Relaxed structures from a DFT study of these cases:
- a 2-atom Al cluster on bare ZrN(100)
- a single Al adatom on bare ZrN(100)
- a 3-atom Al cluster on bare ZrN(100)
- a 4-atom Al cluster on bare ZrN(100)
- a 5-atom Al cluster on bare ZrN(100)
- a 6-atom Al cluster on bare ZrN(100)

They can include metastable forms and reference structures, such as a clean host or a free molecule. Learned potentials proposed many of the starting structures, and made any amorphous part.

A slab (Al5N52Zr52), relaxed in r2SCAN+rVV10 with the first 52 atoms held:
109
Lattice="11.6696 0 0 0 11.6696 0 0 0 25.4" pbc="T T F"
N 0 0 2
Zr 2.244 0.449 2
N 4.488 0.898 2
Zr 6.732 1.346 2
N 8.977 1.795 2
Zr 11.221 2.244 2
N 1.795 2.693 2
Zr 4.04 3.142 2
N 6.284 3.591 2
Zr 8.528 4.04 2
N 10.772 4.488 2
Zr 1.346 4.937 2
N 3.591 5.386 2
Zr 5.835 5.835 2
N 8.079 6.284 2
Zr 10.323 6.732 2
N 0.898 7.181 2
Zr 3.142 7.63 2
N 5.386 8.079 2
Zr 7.63 8.528 2
N 9.874 8.977 2
Zr 0.449 9.425 2
N 2.693 9.874 2
Zr 4.937 10.323 2
N 7.181 10.772 2
Zr 9.425 11.221 2
Zr 0 0 4.289
N 2.244 0.449 4.289
Zr 4.488 0.898 4.289
N 6.732 1.346 4.289
Zr 8.977 1.795 4.289
N 11.221 2.244 4.289
Zr 1.795 2.693 4.289
N 4.04 3.142 4.289
Zr 6.284 3.591 4.289
N 8.528 4.04 4.289
Zr 10.772 4.488 4.289
N 1.346 4.937 4.289
Zr 3.591 5.386 4.289
N 5.835 5.835 4.289
Zr 8.079 6.284 4.289
N 10.323 6.732 4.289
Zr 0.898 7.181 4.289
N 3.142 7.63 4.289
Zr 5.386 8.079 4.289
N 7.63 8.528 4.289
Zr 9.874 8.977 4.289
N 0.449 9.425 4.289
Zr 2.693 9.874 4.289
N 4.937 10.323 4.289
Zr 7.181 10.772 4.289
N 9.425 11.221 4.289
Zr 2.252 0.436 6.565
Zr 6.725 1.353 6.577
N 8.974 1.801 6.61
Zr 11.221 2.244 6.561
N 1.798 2.688 6.61
Zr 4.047 3.135 6.577
Zr 8.52 4.052 6.565
N 10.777 4.491 6.61
Zr 1.359 4.945 6.564
N 3.595 5.385 6.633
Zr 5.834 5.829 6.599
N 8.08 6.288 6.634
Zr 10.329 6.74 6.578
Zr 3.136 7.631 6.599
N 5.386 8.079 6.595
Zr 7.636 8.527 6.599
Zr 0.443 9.418 6.577
N 2.692 9.87 6.634
Zr 4.938 10.329 6.599
N 7.177 10.773 6.633
Zr 9.413 11.213 6.565
N 11.664 11.667 6.61
N 4.489 0.893 6.66
N 6.283 3.595 6.66
N 0.902 7.182 6.66
N 9.87 8.976 6.66
Zr 11.643 0.012 8.772
Zr 8.989 1.823 8.772
Zr 1.783 2.666 8.772
Zr 10.799 4.476 8.772
N 5.833 5.866 8.791
N 3.173 7.631 8.792
N 7.599 8.527 8.791
N 4.939 10.292 8.792
N 2.208 0.456 8.874
Zr 4.48 0.919 8.894
N 6.754 1.381 8.897
N 11.221 2.244 8.916
N 4.018 3.107 8.897
Zr 6.292 3.569 8.894
N 8.564 4.033 8.875
N 1.339 4.9 8.874
Zr 3.538 5.295 8.867
Zr 8.169 6.231 8.867
N 10.358 6.711 8.898
Zr 0.876 7.173 8.894
Zr 5.386 8.079 8.872
Zr 9.896 8.985 8.894
N 0.414 9.447 8.898
Zr 2.603 9.927 8.867
Zr 7.234 10.863 8.867
N 9.433 11.258 8.874
Al 5.831 5.859 10.794
Al 3.168 7.63 10.794
Al 7.605 8.528 10.793
Al 4.939 10.297 10.794
Al 5.388 8.079 12.217

A slab (Al5N52Zr52), relaxed in RPBE with the first 52 atoms held:
109
Lattice="11.6696 0 0 0 11.6696 0 0 0 25.4" pbc="T T F"
N 0 0 2
Zr 2.244 0.449 2
N 4.488 0.898 2
Zr 6.732 1.346 2
N 8.977 1.795 2
Zr 11.221 2.244 2
N 1.795 2.693 2
Zr 4.04 3.142 2
N 6.284 3.591 2
Zr 8.528 4.04 2
N 10.772 4.488 2
Zr 1.346 4.937 2
N 3.591 5.386 2
Zr 5.835 5.835 2
N 8.079 6.284 2
Zr 10.323 6.732 2
N 0.898 7.181 2
Zr 3.142 7.63 2
N 5.386 8.079 2
Zr 7.63 8.528 2
N 9.874 8.977 2
Zr 0.449 9.425 2
N 2.693 9.874 2
Zr 4.937 10.323 2
N 7.181 10.772 2
Zr 9.425 11.221 2
Zr 0 0 4.289
N 2.244 0.449 4.289
Zr 4.488 0.898 4.289
N 6.732 1.346 4.289
Zr 8.977 1.795 4.289
N 11.221 2.244 4.289
Zr 1.795 2.693 4.289
N 4.04 3.142 4.289
Zr 6.284 3.591 4.289
N 8.528 4.04 4.289
Zr 10.772 4.488 4.289
N 1.346 4.937 4.289
Zr 3.591 5.386 4.289
N 5.835 5.835 4.289
Zr 8.079 6.284 4.289
N 10.323 6.732 4.289
Zr 0.898 7.181 4.289
N 3.142 7.63 4.289
Zr 5.386 8.079 4.289
N 7.63 8.528 4.289
Zr 9.874 8.977 4.289
N 0.449 9.425 4.289
Zr 2.693 9.874 4.289
N 4.937 10.323 4.289
Zr 7.181 10.772 4.289
N 9.425 11.221 4.289
Zr 2.225 0.447 6.619
N 4.489 0.901 6.613
Zr 6.752 1.347 6.635
Zr 4.042 3.154 6.622
Zr 8.532 4.024 6.609
Zr 1.352 4.934 6.593
Zr 5.837 5.841 6.61
N 8.081 6.28 6.641
Zr 10.324 6.717 6.601
N 0.9 7.176 6.64
Zr 3.148 7.634 6.615
Zr 7.621 8.533 6.605
N 9.873 8.972 6.636
Zr 0.457 9.428 6.606
Zr 4.927 10.319 6.637
Zr 9.424 11.227 6.607
N 11.664 0 6.675
N 8.978 1.79 6.703
Zr 11.215 2.24 6.676
N 1.79 2.698 6.661
N 6.291 3.592 6.677
N 10.775 4.48 6.688
N 3.594 5.391 6.689
N 5.383 8.084 6.687
N 2.689 9.878 6.688
N 7.18 10.771 6.675
N 2.229 0.465 8.839
N 4.06 3.147 8.839
Zr 8.088 6.3 8.828
Zr 0.892 7.171 8.827
Zr 9.881 8.944 8.819
Zr 4.468 0.902 8.866
N 6.703 1.34 8.85
N 11.229 2.231 8.863
Zr 6.324 3.648 8.936
N 8.532 4.063 8.935
Zr 10.76 4.511 8.936
N 1.347 4.975 8.905
Zr 3.604 5.42 8.931
Zr 5.392 8.069 8.935
N 4.929 10.338 8.85
Zr 7.239 10.727 8.93
N 9.43 11.17 8.935
Zr 8.972 1.778 9.05
Zr 1.787 2.791 8.955
N 5.861 5.869 8.979
N 10.324 6.72 9.008
N 3.126 7.614 8.983
N 7.656 8.516 8.961
N 0.427 9.382 8.967
Zr 2.646 9.822 8.965
Zr 11.635 11.607 8.954
Al 2.257 0.555 10.864
Al 6.578 1.312 10.886
Al 11.301 2.215 10.895
Al 4.082 3.038 10.889
Al 4.916 10.451 10.889

A slab (Al5N52Zr52), relaxed in PBEsol with the first 52 atoms held:
109
Lattice="11.6696 0 0 0 11.6696 0 0 0 25.4" pbc="T T F"
N 0 0 2
Zr 2.244 0.449 2
N 4.488 0.898 2
Zr 6.732 1.346 2
N 8.977 1.795 2
Zr 11.221 2.244 2
N 1.795 2.693 2
Zr 4.04 3.142 2
N 6.284 3.591 2
Zr 8.528 4.04 2
N 10.772 4.488 2
Zr 1.346 4.937 2
N 3.591 5.386 2
Zr 5.835 5.835 2
N 8.079 6.284 2
Zr 10.323 6.732 2
N 0.898 7.181 2
Zr 3.142 7.63 2
N 5.386 8.079 2
Zr 7.63 8.528 2
N 9.874 8.977 2
Zr 0.449 9.425 2
N 2.693 9.874 2
Zr 4.937 10.323 2
N 7.181 10.772 2
Zr 9.425 11.221 2
Zr 0 0 4.289
N 2.244 0.449 4.289
Zr 4.488 0.898 4.289
N 6.732 1.346 4.289
Zr 8.977 1.795 4.289
N 11.221 2.244 4.289
Zr 1.795 2.693 4.289
N 4.04 3.142 4.289
Zr 6.284 3.591 4.289
N 8.528 4.04 4.289
Zr 10.772 4.488 4.289
N 1.346 4.937 4.289
Zr 3.591 5.386 4.289
N 5.835 5.835 4.289
Zr 8.079 6.284 4.289
N 10.323 6.732 4.289
Zr 0.898 7.181 4.289
N 3.142 7.63 4.289
Zr 5.386 8.079 4.289
N 7.63 8.528 4.289
Zr 9.874 8.977 4.289
N 0.449 9.425 4.289
Zr 2.693 9.874 4.289
N 4.937 10.323 4.289
Zr 7.181 10.772 4.289
N 9.425 11.221 4.289
N 4.49 0.901 6.546
Zr 1.352 4.933 6.539
Zr 10.324 6.716 6.54
Zr 7.62 8.534 6.546
Zr 0.457 9.43 6.548
N 11.662 0 6.608
Zr 2.225 0.447 6.563
Zr 6.752 1.347 6.578
N 8.978 1.79 6.635
Zr 11.216 2.24 6.611
N 1.79 2.698 6.594
Zr 4.042 3.155 6.566
N 6.291 3.592 6.611
Zr 8.533 4.023 6.552
N 10.775 4.482 6.62
N 3.594 5.393 6.623
Zr 5.836 5.84 6.551
N 8.081 6.282 6.586
N 0.899 7.176 6.584
Zr 3.147 7.634 6.555
N 5.383 8.082 6.621
N 9.873 8.971 6.581
N 2.689 9.876 6.619
Zr 4.927 10.319 6.578
N 7.18 10.77 6.61
Zr 9.423 11.228 6.551
N 2.229 0.465 8.747
Zr 4.468 0.902 8.748
N 4.06 3.144 8.75
Zr 8.086 6.297 8.731
Zr 0.894 7.171 8.73
Zr 9.88 8.948 8.723
N 6.7 1.34 8.759
N 11.233 2.227 8.774
Zr 1.788 2.791 8.828
Zr 6.323 3.649 8.819
N 8.531 4.066 8.832
Zr 10.761 4.51 8.817
N 1.345 4.977 8.811
Zr 3.601 5.42 8.816
Zr 5.391 8.068 8.818
N 7.656 8.513 8.849
Zr 2.646 9.822 8.839
N 4.928 10.341 8.76
Zr 7.239 10.728 8.815
N 9.429 11.167 8.834
Zr 11.634 11.604 8.829
Zr 8.972 1.779 8.907
N 5.859 5.87 8.863
N 10.323 6.721 8.879
N 3.127 7.614 8.867
N 0.428 9.38 8.857
Al 2.265 0.565 10.717
Al 6.57 1.311 10.739
Al 11.302 2.204 10.747
Al 4.081 3.026 10.741
Al 4.912 10.462 10.742

A slab (Al5N52Zr52), relaxed in RPBE with the first 52 atoms held:
109
Lattice="11.6696 0 0 0 11.6696 0 0 0 25.4" pbc="T T F"
N 0 0 2
Zr 2.244 0.449 2
N 4.488 0.898 2
Zr 6.732 1.346 2
N 8.977 1.795 2
Zr 11.221 2.244 2
N 1.795 2.693 2
Zr 4.04 3.142 2
N 6.284 3.591 2
Zr 8.528 4.04 2
N 10.772 4.488 2
Zr 1.346 4.937 2
N 3.591 5.386 2
Zr 5.835 5.835 2
N 8.079 6.284 2
Zr 10.323 6.732 2
N 0.898 7.181 2
Zr 3.142 7.63 2
N 5.386 8.079 2
Zr 7.63 8.528 2
N 9.874 8.977 2
Zr 0.449 9.425 2
N 2.693 9.874 2
Zr 4.937 10.323 2
N 7.181 10.772 2
Zr 9.425 11.221 2
Zr 0 0 4.289
N 2.244 0.449 4.289
Zr 4.488 0.898 4.289
N 6.732 1.346 4.289
Zr 8.977 1.795 4.289
N 11.221 2.244 4.289
Zr 1.795 2.693 4.289
N 4.04 3.142 4.289
Zr 6.284 3.591 4.289
N 8.528 4.04 4.289
Zr 10.772 4.488 4.289
N 1.346 4.937 4.289
Zr 3.591 5.386 4.289
N 5.835 5.835 4.289
Zr 8.079 6.284 4.289
N 10.323 6.732 4.289
Zr 0.898 7.181 4.289
N 3.142 7.63 4.289
Zr 5.386 8.079 4.289
N 7.63 8.528 4.289
Zr 9.874 8.977 4.289
N 0.449 9.425 4.289
Zr 2.693 9.874 4.289
N 4.937 10.323 4.289
Zr 7.181 10.772 4.289
N 9.425 11.221 4.289
Zr 2.25 0.438 6.605
Zr 6.727 1.352 6.618
N 8.974 1.8 6.634
Zr 11.221 2.244 6.599
N 1.798 2.688 6.634
Zr 4.045 3.136 6.618
Zr 8.522 4.05 6.605
N 10.777 4.491 6.634
Zr 1.357 4.943 6.605
Zr 5.834 5.83 6.642
Zr 10.329 6.738 6.618
Zr 3.137 7.631 6.642
N 5.386 8.079 6.626
Zr 7.635 8.527 6.642
Zr 0.443 9.42 6.618
Zr 4.938 10.328 6.642
Zr 9.415 11.215 6.605
N 11.665 11.667 6.634
N 4.489 0.892 6.686
N 6.283 3.596 6.686
N 3.594 5.386 6.665
N 8.079 6.287 6.665
N 0.903 7.182 6.686
N 9.869 8.976 6.686
N 2.693 9.871 6.664
N 7.178 10.772 6.665
Zr 11.643 0.013 8.824
Zr 8.989 1.822 8.824
Zr 1.783 2.667 8.824
Zr 10.798 4.476 8.824
Zr 4.48 0.922 8.941
Zr 6.292 3.567 8.941
Zr 3.537 5.296 8.917
N 5.833 5.861 8.869
Zr 8.168 6.23 8.917
Zr 0.874 7.173 8.941
N 3.168 7.632 8.869
Zr 5.386 8.079 8.927
N 7.604 8.526 8.869
Zr 9.898 8.985 8.941
Zr 2.604 9.928 8.917
N 4.939 10.296 8.868
Zr 7.235 10.861 8.917
N 2.21 0.456 8.958
N 6.752 1.379 8.983
N 11.221 2.244 8.99
N 4.019 3.11 8.983
N 8.562 4.033 8.958
N 1.339 4.904 8.958
N 10.355 6.713 8.983
N 0.417 9.445 8.983
N 9.432 11.255 8.958
Al 5.835 5.857 10.913
Al 3.164 7.63 10.912
Al 7.608 8.529 10.912
Al 4.936 10.301 10.913
Al 5.386 8.079 12.398

A slab (Al5N52Zr52), relaxed in PBEsol with the first 52 atoms held:
109
Lattice="11.6696 0 0 0 11.6696 0 0 0 25.4" pbc="T T F"
N 0 0 2
Zr 2.244 0.449 2
N 4.488 0.898 2
Zr 6.732 1.346 2
N 8.977 1.795 2
Zr 11.221 2.244 2
N 1.795 2.693 2
Zr 4.04 3.142 2
N 6.284 3.591 2
Zr 8.528 4.04 2
N 10.772 4.488 2
Zr 1.346 4.937 2
N 3.591 5.386 2
Zr 5.835 5.835 2
N 8.079 6.284 2
Zr 10.323 6.732 2
N 0.898 7.181 2
Zr 3.142 7.63 2
N 5.386 8.079 2
Zr 7.63 8.528 2
N 9.874 8.977 2
Zr 0.449 9.425 2
N 2.693 9.874 2
Zr 4.937 10.323 2
N 7.181 10.772 2
Zr 9.425 11.221 2
Zr 0 0 4.289
N 2.244 0.449 4.289
Zr 4.488 0.898 4.289
N 6.732 1.346 4.289
Zr 8.977 1.795 4.289
N 11.221 2.244 4.289
Zr 1.795 2.693 4.289
N 4.04 3.142 4.289
Zr 6.284 3.591 4.289
N 8.528 4.04 4.289
Zr 10.772 4.488 4.289
N 1.346 4.937 4.289
Zr 3.591 5.386 4.289
N 5.835 5.835 4.289
Zr 8.079 6.284 4.289
N 10.323 6.732 4.289
Zr 0.898 7.181 4.289
N 3.142 7.63 4.289
Zr 5.386 8.079 4.289
N 7.63 8.528 4.289
Zr 9.874 8.977 4.289
N 0.449 9.425 4.289
Zr 2.693 9.874 4.289
N 4.937 10.323 4.289
Zr 7.181 10.772 4.289
N 9.425 11.221 4.289
Zr 2.252 0.439 6.545
Zr 11.221 2.244 6.539
Zr 8.521 4.049 6.545
Zr 1.357 4.944 6.545
Zr 9.415 11.213 6.545
N 11.665 -0.001 6.578
N 4.489 0.895 6.62
Zr 6.727 1.351 6.557
N 8.976 1.8 6.578
N 1.796 2.689 6.578
Zr 4.045 3.138 6.557
N 6.283 3.594 6.62
N 10.776 4.489 6.578
N 3.593 5.385 6.601
Zr 5.834 5.831 6.58
N 8.08 6.286 6.601
Zr 10.327 6.738 6.557
N 0.901 7.182 6.62
Zr 3.138 7.631 6.58
N 5.386 8.079 6.556
Zr 7.634 8.527 6.58
N 9.871 8.976 6.62
Zr 0.445 9.42 6.557
N 2.692 9.872 6.601
Zr 4.938 10.327 6.58
N 7.179 10.773 6.601
Zr 11.644 0.01 8.725
Zr 8.987 1.821 8.725
Zr 1.785 2.667 8.725
Zr 10.798 4.478 8.725
N 2.209 0.457 8.846
Zr 4.48 0.927 8.82
Zr 6.292 3.561 8.82
N 8.563 4.032 8.846
N 1.339 4.902 8.846
Zr 3.536 5.294 8.802
N 5.834 5.861 8.767
Zr 8.171 6.229 8.802
Zr 0.868 7.173 8.82
N 3.168 7.631 8.767
Zr 5.386 8.079 8.802
N 7.604 8.527 8.767
Zr 9.903 8.985 8.82
Zr 2.601 9.929 8.802
N 4.938 10.297 8.767
Zr 7.235 10.864 8.802
N 9.433 11.256 8.846
N 6.753 1.378 8.868
N 11.221 2.244 8.866
N 4.019 3.111 8.868
N 10.354 6.712 8.868
N 0.418 9.446 8.868
Al 5.829 5.883 10.748
Al 3.191 7.637 10.748
Al 7.582 8.523 10.748
Al 4.942 10.274 10.748
Al 5.387 8.078 12.228

A slab (Al6N52Zr52), relaxed in r2SCAN+rVV10 with the first 52 atoms held:
110
Lattice="11.6696 0 0 0 11.6696 0 0 0 25.4" pbc="T T F"
N 0 0 2
Zr 2.244 0.449 2
N 4.488 0.898 2
Zr 6.732 1.346 2
N 8.977 1.795 2
Zr 11.221 2.244 2
N 1.795 2.693 2
Zr 4.04 3.142 2
N 6.284 3.591 2
Zr 8.528 4.04 2
N 10.772 4.488 2
Zr 1.346 4.937 2
N 3.591 5.386 2
Zr 5.835 5.835 2
N 8.079 6.284 2
Zr 10.323 6.732 2
N 0.898 7.181 2
Zr 3.142 7.63 2
N 5.386 8.079 2
Zr 7.63 8.528 2
N 9.874 8.977 2
Zr 0.449 9.425 2
N 2.693 9.874 2
Zr 4.937 10.323 2
N 7.181 10.772 2
Zr 9.425 11.221 2
Zr 0 0 4.289
N 2.244 0.449 4.289
Zr 4.488 0.898 4.289
N 6.732 1.346 4.289
Zr 8.977 1.795 4.289
N 11.221 2.244 4.289
Zr 1.795 2.693 4.289
N 4.04 3.142 4.289
Zr 6.284 3.591 4.289
N 8.528 4.04 4.289
Zr 10.772 4.488 4.289
N 1.346 4.937 4.289
Zr 3.591 5.386 4.289
N 5.835 5.835 4.289
Zr 8.079 6.284 4.289
N 10.323 6.732 4.289
Zr 0.898 7.181 4.289
N 3.142 7.63 4.289
Zr 5.386 8.079 4.289
N 7.63 8.528 4.289
Zr 9.874 8.977 4.289
N 0.449 9.425 4.289
Zr 2.693 9.874 4.289
N 4.937 10.323 4.289
Zr 7.181 10.772 4.289
N 9.425 11.221 4.289
Zr 2.251 0.45 6.591
Zr 6.721 1.353 6.574
N 8.975 1.799 6.621
Zr 11.229 2.232 6.559
Zr 4.04 3.142 6.576
Zr 8.52 4.052 6.559
N 10.774 4.485 6.621
Zr 1.358 4.931 6.574
Zr 5.828 5.833 6.591
N 8.084 6.288 6.647
Zr 10.328 6.748 6.573
Zr 3.126 7.611 6.564
N 5.392 8.082 6.595
Zr 7.653 8.537 6.606
Zr 0.426 9.416 6.606
N 2.687 9.872 6.596
Zr 4.953 10.342 6.563
Zr 9.42 11.205 6.573
N 11.665 11.665 6.648
N 4.489 0.905 6.666
N 1.798 2.683 6.666
N 6.281 3.601 6.666
N 3.59 5.379 6.666
N 0.896 7.174 6.662
N 9.874 8.976 6.687
N 7.183 10.779 6.662
N 2.234 0.422 8.765
Zr 8.964 1.82 8.773
Zr 10.784 4.463 8.773
N 5.845 5.862 8.765
N 3.14 7.622 8.759
Zr 5.371 8.091 8.831
N 7.612 8.514 8.778
N 0.467 9.439 8.778
Zr 2.708 9.863 8.831
N 4.939 10.331 8.759
Zr 11.599 0.033 8.878
Zr 4.53 0.933 8.926
N 6.756 1.412 8.902
N 11.193 2.243 8.873
Zr 1.79 2.686 8.891
N 4.039 3.142 8.852
Zr 6.289 3.598 8.891
N 8.555 4.04 8.873
N 1.323 4.872 8.902
Zr 3.549 5.351 8.927
Zr 8.149 6.251 8.878
N 10.338 6.694 8.866
Zr 0.88 7.125 8.926
Zr 7.199 10.828 8.925
N 9.411 11.259 8.866
Zr 9.874 8.977 9.035
Al 2.247 0.325 10.764
Al 5.832 5.959 10.763
Al 3.184 7.7 10.762
Al 7.501 8.48 10.774
Al 0.578 9.473 10.774
Al 4.895 10.252 10.762

A slab (Al6N52Zr52), relaxed in r2SCAN+rVV10 with the first 52 atoms held:
110
Lattice="11.6696 0 0 0 11.6696 0 0 0 25.4" pbc="T T F"
N 0 0 2
Zr 2.244 0.449 2
N 4.488 0.898 2
Zr 6.732 1.346 2
N 8.977 1.795 2
Zr 11.221 2.244 2
N 1.795 2.693 2
Zr 4.04 3.142 2
N 6.284 3.591 2
Zr 8.528 4.04 2
N 10.772 4.488 2
Zr 1.346 4.937 2
N 3.591 5.386 2
Zr 5.835 5.835 2
N 8.079 6.284 2
Zr 10.323 6.732 2
N 0.898 7.181 2
Zr 3.142 7.63 2
N 5.386 8.079 2
Zr 7.63 8.528 2
N 9.874 8.977 2
Zr 0.449 9.425 2
N 2.693 9.874 2
Zr 4.937 10.323 2
N 7.181 10.772 2
Zr 9.425 11.221 2
Zr 0 0 4.289
N 2.244 0.449 4.289
Zr 4.488 0.898 4.289
N 6.732 1.346 4.289
Zr 8.977 1.795 4.289
N 11.221 2.244 4.289
Zr 1.795 2.693 4.289
N 4.04 3.142 4.289
Zr 6.284 3.591 4.289
N 8.528 4.04 4.289
Zr 10.772 4.488 4.289
N 1.346 4.937 4.289
Zr 3.591 5.386 4.289
N 5.835 5.835 4.289
Zr 8.079 6.284 4.289
N 10.323 6.732 4.289
Zr 0.898 7.181 4.289
N 3.142 7.63 4.289
Zr 5.386 8.079 4.289
N 7.63 8.528 4.289
Zr 9.874 8.977 4.289
N 0.449 9.425 4.289
Zr 2.693 9.874 4.289
N 4.937 10.323 4.289
Zr 7.181 10.772 4.289
N 9.425 11.221 4.289
N 11.665 0.001 6.644
Zr 2.24 0.439 6.589
N 4.496 0.897 6.609
Zr 6.745 1.35 6.62
Zr 11.21 2.247 6.604
N 1.798 2.691 6.603
Zr 4.053 3.14 6.59
N 6.288 3.59 6.638
Zr 8.532 4.03 6.566
N 10.776 4.488 6.627
Zr 1.353 4.937 6.603
Zr 5.824 5.832 6.564
N 8.079 6.289 6.612
Zr 10.331 6.727 6.559
Zr 3.131 7.625 6.578
N 5.379 8.08 6.611
Zr 7.627 8.544 6.561
N 9.871 8.982 6.619
Zr 0.448 9.421 6.571
Zr 4.929 10.321 6.553
Zr 9.423 11.242 6.569
N 8.979 1.801 6.683
N 3.593 5.383 6.672
N 0.896 7.175 6.664
N 2.687 9.866 6.663
N 7.18 10.78 6.66
N 2.231 0.467 8.79
N 6.714 1.363 8.773
N 11.278 2.255 8.794
N 4.054 3.122 8.805
N 1.363 4.908 8.791
Zr 8.061 6.319 8.766
Zr 5.385 8.089 8.773
Zr 9.861 8.961 8.776
N 4.94 10.272 8.828
Zr 4.51 0.762 8.852
Zr 1.826 2.7 8.873
Zr 6.335 3.651 8.883
N 8.518 4.094 8.851
Zr 10.686 4.542 8.863
Zr 3.631 5.442 8.91
N 5.848 5.868 8.889
N 10.28 6.752 8.858
Zr 0.877 7.195 8.893
N 3.149 7.64 8.904
N 7.625 8.541 8.928
N 0.413 9.39 8.893
Zr 2.676 9.833 8.89
Zr 7.197 10.748 8.884
N 9.422 11.197 8.85
Zr 11.628 11.61 8.88
Zr 8.983 1.809 9.021
Al 2.223 0.488 10.818
Al 6.635 1.363 10.764
Al 11.33 2.32 10.817
Al 4.196 2.904 10.797
Al 1.197 4.907 10.801
Al 1.982 2.819 12.21

A slab (Al6N52Zr52), relaxed in RPBE with the first 52 atoms held:
110
Lattice="11.6696 0 0 0 11.6696 0 0 0 25.4" pbc="T T F"
N 0 0 2
Zr 2.244 0.449 2
N 4.488 0.898 2
Zr 6.732 1.346 2
N 8.977 1.795 2
Zr 11.221 2.244 2
N 1.795 2.693 2
Zr 4.04 3.142 2
N 6.284 3.591 2
Zr 8.528 4.04 2
N 10.772 4.488 2
Zr 1.346 4.937 2
N 3.591 5.386 2
Zr 5.835 5.835 2
N 8.079 6.284 2
Zr 10.323 6.732 2
N 0.898 7.181 2
Zr 3.142 7.63 2
N 5.386 8.079 2
Zr 7.63 8.528 2
N 9.874 8.977 2
Zr 0.449 9.425 2
N 2.693 9.874 2
Zr 4.937 10.323 2
N 7.181 10.772 2
Zr 9.425 11.221 2
Zr 0 0 4.289
N 2.244 0.449 4.289
Zr 4.488 0.898 4.289
N 6.732 1.346 4.289
Zr 8.977 1.795 4.289
N 11.221 2.244 4.289
Zr 1.795 2.693 4.289
N 4.04 3.142 4.289
Zr 6.284 3.591 4.289
N 8.528 4.04 4.289
Zr 10.772 4.488 4.289
N 1.346 4.937 4.289
Zr 3.591 5.386 4.289
N 5.835 5.835 4.289
Zr 8.079 6.284 4.289
N 10.323 6.732 4.289
Zr 0.898 7.181 4.289
N 3.142 7.63 4.289
Zr 5.386 8.079 4.289
N 7.63 8.528 4.289
Zr 9.874 8.977 4.289
N 0.449 9.425 4.289
Zr 2.693 9.874 4.289
N 4.937 10.323 4.289
Zr 7.181 10.772 4.289
N 9.425 11.221 4.289
Zr 2.249 0.451 6.632
Zr 6.725 1.354 6.611
N 8.976 1.799 6.639
Zr 11.227 2.233 6.598
Zr 4.04 3.142 6.612
Zr 8.521 4.05 6.598
N 10.772 4.485 6.639
Zr 1.355 4.93 6.611
Zr 5.83 5.833 6.632
Zr 10.327 6.744 6.609
Zr 3.127 7.613 6.6
N 5.391 8.081 6.621
Zr 7.651 8.535 6.645
Zr 0.428 9.419 6.645
N 2.688 9.873 6.62
Zr 4.952 10.341 6.6
Zr 9.421 11.209 6.609
N 4.488 0.903 6.687
N 1.798 2.684 6.684
N 6.281 3.6 6.684
N 3.591 5.381 6.687
N 8.082 6.287 6.67
N 0.896 7.177 6.682
N 9.874 8.977 6.708
N 7.183 10.777 6.682
N 11.666 11.666 6.67
N 2.238 0.426 8.842
Zr 8.966 1.82 8.82
Zr 10.783 4.463 8.82
N 5.841 5.858 8.843
N 3.138 7.619 8.829
N 4.941 10.335 8.829
Zr 11.602 0.034 8.922
Zr 1.788 2.689 8.931
N 4.04 3.142 8.931
Zr 6.291 3.595 8.931
Zr 8.146 6.249 8.922
N 10.335 6.697 8.947
Zr 5.373 8.09 8.872
N 7.617 8.518 8.852
N 0.462 9.435 8.852
Zr 2.706 9.864 8.873
N 9.413 11.256 8.947
Zr 4.529 0.935 8.966
N 6.754 1.405 8.988
N 11.195 2.243 8.955
N 8.554 4.04 8.956
N 1.325 4.879 8.988
Zr 3.55 5.349 8.965
Zr 0.877 7.124 8.963
Zr 7.202 10.829 8.963
Zr 9.874 8.977 9.071
Al 2.252 0.321 10.89
Al 5.827 5.963 10.892
Al 3.187 7.709 10.881
Al 7.493 8.488 10.895
Al 0.587 9.465 10.896
Al 4.894 10.246 10.88
